Relaxed structures: C2/m Al2O3(100) on Pm-3m SrTiO3(100)

2 cells of Al2O3(100) on 2 of SrTiO3(100), with [010] along [011]; the film is strained by −1.6% and −5.0% in the plane and +3.3% along its normal. The learned potential PET-MAD placed the film on the substrate, for up to three pairs of terminations. DFT then relaxed up to 6 Å on each side of the interface, with the rest of the substrate held and the rest of the film rigid, and the same atoms of each slab alone.

The strained slab of C2/m Al2O3(100) alone (32 Al and 48 O atoms), relaxed in r2SCAN+rVV10:
80
Lattice="3.902 3.902 0 -3.902 3.902 0 0 0 35.84" pbc="T T F"
O -0.071 0.134 7.079
O -1.804 1.867 7.054
O 1.879 2.085 7.079
O 0.147 3.818 7.054
Al 0.035 1.978 7.319
Al 1.986 3.929 7.319
Al -2.884 2.947 7.95
Al -0.933 4.898 7.95
O -1.895 3.909 9.024
O 0.056 5.86 9.024
O 0.016 1.997 9.144
O 1.967 3.948 9.144
Al -0.935 0.997 10.175
Al 1.016 2.948 10.175
Al -1.955 3.968 10.923
Al -0.004 5.919 10.923
O -3.768 3.83 11.008
O -1.817 5.781 11.008
O -1.99 2.052 11.127
O -0.039 4.003 11.127
O -1.843 3.857 12.921
O 0.108 5.808 12.921
Al -1.872 1.929 13.105
O -0.053 2.061 13.061
Al 0.079 3.88 13.105
O 1.898 4.011 13.061
Al -2.892 4.892 13.922
Al -0.941 6.843 13.922
O -1.961 2.025 14.98
O -3.836 3.886 14.967
O -0.01 3.976 14.98
O -1.886 5.837 14.967
Al -0.956 2.971 16.026
Al 0.995 4.923 16.026
Al -0.024 0.08 16.842
Al 1.927 2.031 16.842
O 0.108 1.899 16.885
O 2.059 3.85 16.885
O -2.002 4.009 17.026
O -0.051 5.96 17.026
O -3.81 3.872 18.813
O -1.859 5.823 18.813
O -2.02 2.076 18.953
Al -1.888 3.896 18.997
O -0.069 4.027 18.953
Al 0.063 5.847 18.997
Al -0.956 1.006 19.814
Al 0.995 2.957 19.814
O 0.05 1.951 20.859
O 2.001 3.902 20.859
O -1.977 3.992 20.872
O -0.026 5.943 20.872
Al -2.923 2.987 21.918
Al -0.972 4.938 21.918
Al -0.04 2.047 22.734
Al 1.911 3.998 22.734
O -1.859 1.915 22.777
O 0.093 3.866 22.777
O -0.067 0.122 22.918
O 1.884 2.073 22.918
O 0.08 1.926 24.699
O 2.031 3.877 24.699
O -2.043 4.049 24.809
O -0.092 6 24.809
Al -3.856 3.911 24.907
Al -1.905 5.862 24.907
Al -0.975 2.981 25.649
Al 0.976 4.932 25.649
O -1.926 1.98 26.681
O 0.025 3.931 26.681
O -0.015 0.069 26.803
O 1.936 2.02 26.803
Al 0.973 1.033 27.881
Al 2.924 2.984 27.881
Al -1.947 2.001 28.506
Al 0.004 3.952 28.506
O -0.109 2.114 28.778
O -1.839 3.844 28.752
O 1.842 4.065 28.778
O 0.112 5.795 28.752

The interface (32 Al, 78 O, 10 Sr and 10 Ti atoms), relaxed in r2SCAN+rVV10:
130
Lattice="3.902 3.902 0 -3.902 3.902 0 0 0 56" pbc="T T F"
O 0.046 1.979 7.249
O -1.913 3.936 7.243
O 1.989 3.936 7.243
O 0.046 5.881 7.249
Ti 1.89 1.905 7.337
Ti 1.89 5.807 7.337
Sr -0.035 3.886 9.077
Sr 3.867 3.886 9.077
O -1.932 1.957 9.177
O -1.932 5.859 9.177
Ti 1.908 1.948 11.145
O 0.022 1.952 11.128
O -1.923 3.902 11.128
O 1.979 3.902 11.128
Ti 1.908 5.85 11.145
O 0.022 5.854 11.128
Sr 0 0 13.067
O -1.951 1.951 13.067
O 1.951 1.951 13.067
Sr 0 3.902 13.067
Ti -1.951 1.951 15.018
O 0 1.951 15.018
Ti 1.951 1.951 15.018
O -1.951 3.902 15.018
O 1.951 3.902 15.018
O 0 5.853 15.018
Sr 0 0 16.969
O -1.951 1.951 16.969
O 1.951 1.951 16.969
Sr 0 3.902 16.969
Ti -1.951 1.951 18.92
O 0 1.951 18.92
Ti 1.951 1.951 18.92
O -1.951 3.902 18.92
O 1.951 3.902 18.92
O 0 5.853 18.92
O -1.945 1.954 20.84
Sr 0.002 3.899 20.844
Sr 0.001 7.8 20.818
O 1.946 1.955 20.883
O 0.026 2.014 22.841
O -2.007 3.927 22.813
O 2.015 3.884 22.82
Ti -1.947 5.846 22.804
O -0.02 5.796 22.816
Ti 1.955 5.845 22.887
Sr 0.004 7.789 24.528
O -1.966 1.967 24.677
Sr 0.001 3.897 24.694
O -1.925 5.856 24.936
Al 1.969 1.97 26.804
O 0.086 1.859 27.005
O 2.084 3.853 27.004
O -2.045 3.992 27.032
O -0.052 5.989 27.032
Al 0.017 0.024 27.467
Al -0.955 2.938 27.981
Al 1.004 4.899 27.976
O -1.915 1.954 29.04
O 0.035 3.909 29.023
O 1.948 1.995 29.091
O -0.005 0.046 29.201
Al -2.873 4.929 30.17
Al -0.986 6.816 30.169
Al -0.02 3.964 30.94
Al -1.975 2.016 30.954
O -1.832 3.828 31.009
O 0.115 5.776 31.01
O -0.056 2.051 31.137
O 1.892 4 31.137
O -1.859 1.904 32.934
O 0.092 3.855 32.934
O -0.068 0.108 33.074
Al 0.063 1.927 33.118
O 1.883 2.059 33.074
Al 2.015 3.878 33.118
Al -2.907 2.94 33.935
Al -0.956 4.891 33.935
O -0.025 2.023 34.994
O -1.901 3.885 34.98
O 1.926 3.974 34.994
O 0.05 5.836 34.98
Al -0.972 1.019 36.039
Al 0.979 2.97 36.039
O -3.809 3.849 36.898
Al -1.991 3.98 36.855
O -1.858 5.8 36.898
Al -0.04 5.931 36.855
O -2.018 2.056 37.04
O -0.067 4.007 37.04
O -1.875 3.871 38.827
O 0.076 5.822 38.827
Al -1.903 1.943 39.01
O -0.084 2.075 38.966
Al 0.048 3.894 39.01
O 1.867 4.026 38.966
Al 0.979 1.005 39.827
Al 2.93 2.956 39.827
O -1.992 2.039 40.886
O -3.868 3.901 40.872
O -0.041 3.99 40.886
O -1.917 5.852 40.872
Al -0.988 2.986 41.931
Al 0.963 4.937 41.931
Al -0.056 0.094 42.748
Al 1.895 2.045 42.748
O 0.077 1.914 42.79
O 2.028 3.865 42.79
O -2.034 4.023 42.932
O -0.083 5.974 42.932
O -3.838 3.875 44.713
O -1.887 5.826 44.713
O -2.058 2.096 44.822
O -0.107 4.047 44.822
Al -1.921 3.909 44.921
Al 0.03 5.86 44.921
Al -0.991 1.028 45.662
Al 0.96 2.979 45.662
O 0.01 1.978 46.695
O 1.961 3.929 46.695
O -1.981 3.97 46.817
O -0.03 5.921 46.817
Al -2.945 2.983 47.894
Al -0.994 4.934 47.894
Al -0.011 1.999 48.519
Al 1.94 3.95 48.519
O -0.125 0.161 48.791
O -1.854 1.891 48.765
O 1.826 2.112 48.791
O 0.097 3.842 48.765
